Relaxed surfaces of IrCuNi40Te32 (Pm)

Miller indices refer to the conventional cell with roughly a = 15.0 Å, b = 7.5 Å, c = 12.4 Å, beta = 89.4°. A slab's termination, or an adsorbate's site, needn't be the most stable one. Unless it was free, the lattice is the bulk crystal's, which may come from another functional.

A (001) slab (1 Cu, 1 Ir, 40 Ni and 32 Te atoms, net moment 1.1 μB), relaxed in r2SCAN with the first 38 atoms held:
74
Lattice="7.5428 0 0 0 15.0323 0 0 0 24.0775" pbc="T T F"
Te 1.89 10.186 5.845
Te 5.653 10.186 5.845
Te 1.9 13.968 5.994
Te 5.642 13.968 5.994
Te 1.887 2.697 6.076
Te 5.655 2.697 6.076
Ir 3.771 12.075 6.129
Te 1.891 6.413 6.207
Te 5.652 6.413 6.207
Cu 0 12.085 6.183
Ni 1.885 0.781 7.72
Ni 5.658 0.781 7.72
Ni 0 2.629 7.719
Ni 3.771 2.622 7.728
Ni 1.87 8.399 7.704
Ni 5.673 8.399 7.704
Ni 0 10.156 7.692
Ni 1.883 4.508 7.804
Ni 5.66 4.508 7.804
Ni 0 6.436 7.842
Ni 3.771 10.154 7.774
Ni 0 13.97 7.803
Ni 3.771 6.422 7.851
Ni 1.886 12.047 7.879
Ni 5.656 12.047 7.879
Ni 3.771 13.937 7.898
Te 0 0.776 9.515
Te 3.771 0.756 9.524
Te 0 4.512 9.55
Te 0 8.325 9.512
Te 3.771 8.324 9.499
Te 0 12.067 9.518
Ni 1.886 2.636 9.574
Ni 5.657 2.636 9.574
Te 3.771 4.508 9.559
Ni 1.879 10.146 9.601
Ni 5.663 10.146 9.601
Te 3.771 12.036 9.594
Te 1.885 6.544 12.142
Te 5.658 6.544 12.142
Te 1.884 2.807 12.165
Te 5.658 2.807 12.165
Ni 0 4.688 12.16
Ni 3.771 4.686 12.163
Te 1.884 10.324 12.174
Te 5.658 10.324 12.174
Ni 0 12.216 12.151
Ni 3.771 12.219 12.175
Te 1.887 14.061 12.153
Te 5.655 14.061 12.153
Ni 1.889 0.91 13.851
Ni 5.654 0.91 13.851
Ni 0 2.835 13.926
Ni 3.771 2.832 13.927
Ni 0 6.52 13.931
Ni 3.771 6.521 13.932
Ni 1.889 8.422 13.852
Ni 5.653 8.422 13.852
Ni 0 10.364 13.919
Ni 3.771 10.353 13.924
Ni 0 14.03 13.934
Ni 3.771 14.037 13.943
Ni 1.885 4.698 13.986
Ni 5.658 4.698 13.986
Ni 1.883 12.214 13.999
Ni 5.66 12.214 13.999
Te 0 0.92 15.503
Te 3.771 0.925 15.515
Te 0 8.446 15.5
Te 3.771 8.439 15.512
Te 0 4.668 15.646
Te 3.771 4.668 15.642
Te 3.771 12.183 15.65
Te 0 12.186 15.658

A (001) slab with H added as an adsorbate (1 Cu, 1 H, 1 Ir, 40 Ni and 32 Te atoms, net moment 1.1 μB), relaxed in r2SCAN with the first 36 atoms held:
75
Lattice="7.5428 0 0 0 15.0323 0 0 0 24.0775" pbc="T T F"
Te 0 4.675 5.941
Te 3.771 4.674 5.944
Te 0 12.182 5.894
Te 3.771 12.179 5.901
Te 0 0.938 6.068
Te 3.771 0.943 6.055
Te 0 8.445 6.074
Te 3.771 8.442 6.059
Ni 1.885 4.706 7.602
Ni 5.658 4.706 7.602
Ni 3.771 6.531 7.645
Ni 0 10.369 7.646
Ni 3.771 10.359 7.64
Ni 1.883 12.211 7.552
Ni 5.66 12.211 7.552
Ni 0 14.03 7.615
Ni 3.771 14.036 7.605
Ni 1.889 0.924 7.717
Ni 5.654 0.924 7.717
Ni 0 2.844 7.663
Ni 3.771 2.841 7.661
Ni 0 6.528 7.652
Ni 1.89 8.432 7.721
Ni 5.653 8.432 7.721
Te 1.885 2.813 9.421
Te 5.658 2.813 9.421
Ni 0 4.708 9.436
Ni 3.771 4.706 9.425
Te 1.888 6.561 9.435
Te 5.654 6.561 9.435
Te 1.884 10.336 9.397
Te 5.659 10.336 9.397
Ni 0 12.217 9.416
Ni 3.771 12.217 9.388
Te 1.889 14.057 9.387
Te 5.654 14.057 9.387
Te 3.777 0.795 12.043
Te 3.777 4.537 12.048
Ni 1.861 10.089 11.962
Ni 5.695 10.089 11.961
Te 0.006 12.074 12.013
Te 3.778 12.068 11.975
Te 0.006 0.803 12.054
Ni 1.888 2.663 12.054
Ni 5.666 2.663 12.054
Te 0.005 4.54 12.052
Te 0.007 8.311 12.066
Te 3.778 8.327 12.072
Ni 3.779 6.447 13.749
Ni 1.906 12.071 13.656
Ni 5.652 12.072 13.656
Ni 0.008 13.979 13.729
Ni 3.779 13.957 13.668
Ni 1.893 0.801 13.848
Ni 5.663 0.801 13.848
Ni 1.889 4.53 13.805
Ni 5.666 4.53 13.805
Ni 0.007 6.451 13.765
Ni 0.008 10.175 13.836
Ni 3.779 10.195 13.765
Ni 0.007 2.647 13.877
Ni 3.778 2.644 13.87
Ni 1.885 8.404 13.876
Ni 5.673 8.404 13.876
Cu 0.008 12.097 15.347
Te 1.9 6.437 15.397
Te 5.657 6.437 15.397
Te 1.893 2.702 15.517
Te 5.664 2.702 15.517
Ir 3.78 12.095 15.496
Te 1.883 13.992 15.555
Te 5.675 13.992 15.555
Te 1.874 10.204 15.694
Te 5.685 10.203 15.694
H 3.779 12.12 17.08

A (001) slab with S added as an adsorbate (1 Cu, 1 Ir, 40 Ni, 1 S and 32 Te atoms, net moment 0.5 μB), relaxed in r2SCAN with the first 36 atoms held:
75
Lattice="7.5428 0 0 0 15.0323 0 0 0 24.0775" pbc="T T F"
Te 0 4.675 5.941
Te 3.771 4.674 5.944
Te 0 12.182 5.894
Te 3.771 12.179 5.901
Te 0 0.938 6.068
Te 3.771 0.943 6.055
Te 0 8.445 6.074
Te 3.771 8.442 6.059
Ni 1.885 4.706 7.602
Ni 5.658 4.706 7.602
Ni 3.771 6.531 7.645
Ni 0 10.369 7.646
Ni 3.771 10.359 7.64
Ni 1.883 12.211 7.552
Ni 5.66 12.211 7.552
Ni 0 14.03 7.615
Ni 3.771 14.036 7.605
Ni 1.889 0.924 7.717
Ni 5.654 0.924 7.717
Ni 0 2.844 7.663
Ni 3.771 2.841 7.661
Ni 0 6.528 7.652
Ni 1.89 8.432 7.721
Ni 5.653 8.432 7.721
Te 1.885 2.813 9.421
Te 5.658 2.813 9.421
Ni 0 4.708 9.436
Ni 3.771 4.706 9.425
Te 1.888 6.561 9.435
Te 5.654 6.561 9.435
Te 1.884 10.336 9.397
Te 5.659 10.336 9.397
Ni 0 12.217 9.416
Ni 3.771 12.217 9.388
Te 1.889 14.057 9.387
Te 5.654 14.057 9.387
Te 0 0.801 12.014
Ni 1.888 2.645 12.03
Ni 5.655 2.645 12.03
Te 0 4.529 12.037
Te 3.771 4.526 12.033
Te 0 8.302 12.019
Ni 1.873 10.131 11.98
Ni 5.67 10.131 11.98
Te 0 12.049 12.028
Te 3.771 12.04 11.998
Te 3.771 0.757 12.053
Te 3.771 8.339 12.058
Ni 0 6.44 13.729
Ni 3.771 6.434 13.722
Ni 3.771 13.906 13.747
Ni 0 13.969 13.679
Ni 1.881 0.814 13.812
Ni 5.662 0.814 13.812
Ni 1.882 4.509 13.784
Ni 5.66 4.509 13.784
Ni 1.877 8.353 13.812
Ni 5.666 8.353 13.812
Ni 0 10.145 13.802
Ni 1.95 12.042 13.758
Ni 5.593 12.042 13.758
Ni 0 2.634 13.861
Ni 3.771 2.638 13.858
Ni 3.771 10.196 13.884
Cu 0 12.084 15.317
Te 1.891 6.414 15.372
Te 5.652 6.414 15.372
Te 1.886 2.692 15.507
Te 5.656 2.692 15.507
Te 1.852 14.01 15.494
Te 5.691 14.01 15.494
Te 1.843 10.13 15.626
Te 5.7 10.13 15.626
Ir 3.771 12.098 15.815
S 3.771 12.122 17.989

A (001) slab with S added as an adsorbate (1 Cu, 1 Ir, 40 Ni, 1 S and 32 Te atoms, net moment 2 μB), relaxed in r2SCAN with the first 36 atoms held:
75
Lattice="7.5428 0 0 0 15.0323 0 0 0 24.0775" pbc="T T F"
Te 0 4.675 5.941
Te 3.771 4.674 5.944
Te 0 12.182 5.894
Te 3.771 12.179 5.901
Te 0 0.938 6.068
Te 3.771 0.943 6.055
Te 0 8.445 6.074
Te 3.771 8.442 6.059
Ni 1.885 4.706 7.602
Ni 5.658 4.706 7.602
Ni 3.771 6.531 7.645
Ni 0 10.369 7.646
Ni 3.771 10.359 7.64
Ni 1.883 12.211 7.552
Ni 5.66 12.211 7.552
Ni 0 14.03 7.615
Ni 3.771 14.036 7.605
Ni 1.889 0.924 7.717
Ni 5.654 0.924 7.717
Ni 0 2.844 7.663
Ni 3.771 2.841 7.661
Ni 0 6.528 7.652
Ni 1.89 8.432 7.721
Ni 5.653 8.432 7.721
Te 1.885 2.813 9.421
Te 5.658 2.813 9.421
Ni 0 4.708 9.436
Ni 3.771 4.706 9.425
Te 1.888 6.561 9.435
Te 5.654 6.561 9.435
Te 1.884 10.336 9.397
Te 5.659 10.336 9.397
Ni 0 12.217 9.416
Ni 3.771 12.217 9.388
Te 1.889 14.057 9.387
Te 5.654 14.057 9.387
Te 0.028 0.794 12.036
Te 3.794 0.785 12.011
Ni 1.9 2.644 12.03
Ni 5.678 2.668 12.025
Te 0.003 4.531 12.036
Te 3.784 4.529 12.031
Te 7.495 8.322 12.045
Ni 1.884 10.147 12.009
Ni 5.609 10.139 11.986
Te 3.763 12.019 11.983
Te 0.034 12.065 12.042
Te 3.769 8.349 12.081
Ni 3.79 13.947 13.636
Ni 3.774 6.419 13.734
Ni 7.513 6.433 13.741
Ni 1.843 8.236 13.717
Ni 5.652 12.092 13.661
Ni 0.09 13.969 13.713
Ni 1.923 0.804 13.826
Ni 5.683 0.828 13.799
Ni 1.891 4.485 13.768
Ni 5.664 4.513 13.792
Ni 7.466 10.165 13.815
Ni 1.951 11.973 13.845
Ni 0.015 2.639 13.862
Ni 3.79 2.631 13.854
Ni 5.623 8.386 13.864
Ni 3.677 10.154 14.018
Te 1.875 6.355 15.363
Te 5.637 6.415 15.391
Cu 0.006 12.09 15.36
Te 1.903 2.686 15.502
Te 5.673 2.696 15.504
Te 1.926 14.026 15.54
Te 5.727 14.031 15.459
Te 1.736 9.931 15.597
Ir 3.894 12.219 15.592
Te 5.667 10.175 15.711
S 2.838 11.302 17.399

A (001) slab (1 Cu, 1 Ir, 40 Ni and 32 Te atoms, net moment 0.6 μB), relaxed in r2SCAN with the first 36 atoms held:
74
Lattice="7.5428 0 0 0 15.0323 0 0 0 24.0775" pbc="T T F"
Te 0 4.675 5.941
Te 3.771 4.674 5.944
Te 0 12.182 5.894
Te 3.771 12.179 5.901
Te 0 0.938 6.068
Te 3.771 0.943 6.055
Te 0 8.445 6.074
Te 3.771 8.442 6.059
Ni 1.885 4.706 7.602
Ni 5.658 4.706 7.602
Ni 3.771 6.531 7.645
Ni 0 10.369 7.646
Ni 3.771 10.359 7.64
Ni 1.883 12.211 7.552
Ni 5.66 12.211 7.552
Ni 0 14.03 7.615
Ni 3.771 14.036 7.605
Ni 1.889 0.924 7.717
Ni 5.654 0.924 7.717
Ni 0 2.844 7.663
Ni 3.771 2.841 7.661
Ni 0 6.528 7.652
Ni 1.89 8.432 7.721
Ni 5.653 8.432 7.721
Te 1.885 2.813 9.421
Te 5.658 2.813 9.421
Ni 0 4.708 9.436
Ni 3.771 4.706 9.425
Te 1.888 6.561 9.435
Te 5.654 6.561 9.435
Te 1.884 10.336 9.397
Te 5.659 10.336 9.397
Ni 0 12.217 9.416
Ni 3.771 12.217 9.388
Te 1.889 14.057 9.387
Te 5.654 14.057 9.387
Te 3.771 12.065 11.938
Te 3.771 0.802 12.041
Ni 1.872 10.1 11.975
Ni 5.671 10.1 11.975
Te 0 12.085 12.021
Te 0 0.798 12.073
Ni 1.88 2.662 12.066
Ni 5.662 2.662 12.066
Te 0 4.54 12.058
Te 3.771 4.538 12.055
Te 0 8.326 12.087
Te 3.771 8.328 12.075
Ni 3.771 13.963 13.649
Ni 1.886 12.061 13.656
Ni 5.657 12.061 13.656
Ni 1.883 4.531 13.813
Ni 5.66 4.531 13.813
Ni 0 6.453 13.773
Ni 3.771 6.452 13.756
Ni 3.771 10.179 13.776
Ni 0 13.98 13.757
Ni 1.89 0.797 13.868
Ni 5.653 0.797 13.868
Ni 0 2.647 13.887
Ni 3.771 2.642 13.877
Ni 1.874 8.411 13.895
Ni 5.669 8.411 13.895
Ni 0 10.178 13.877
Te 1.893 6.437 15.405
Te 5.65 6.437 15.405
Cu 0 12.107 15.373
Ir 3.771 12.098 15.412
Te 1.886 2.704 15.525
Te 5.656 2.704 15.525
Te 1.9 13.979 15.571
Te 5.643 13.979 15.571
Te 1.89 10.217 15.719
Te 5.653 10.217 15.719
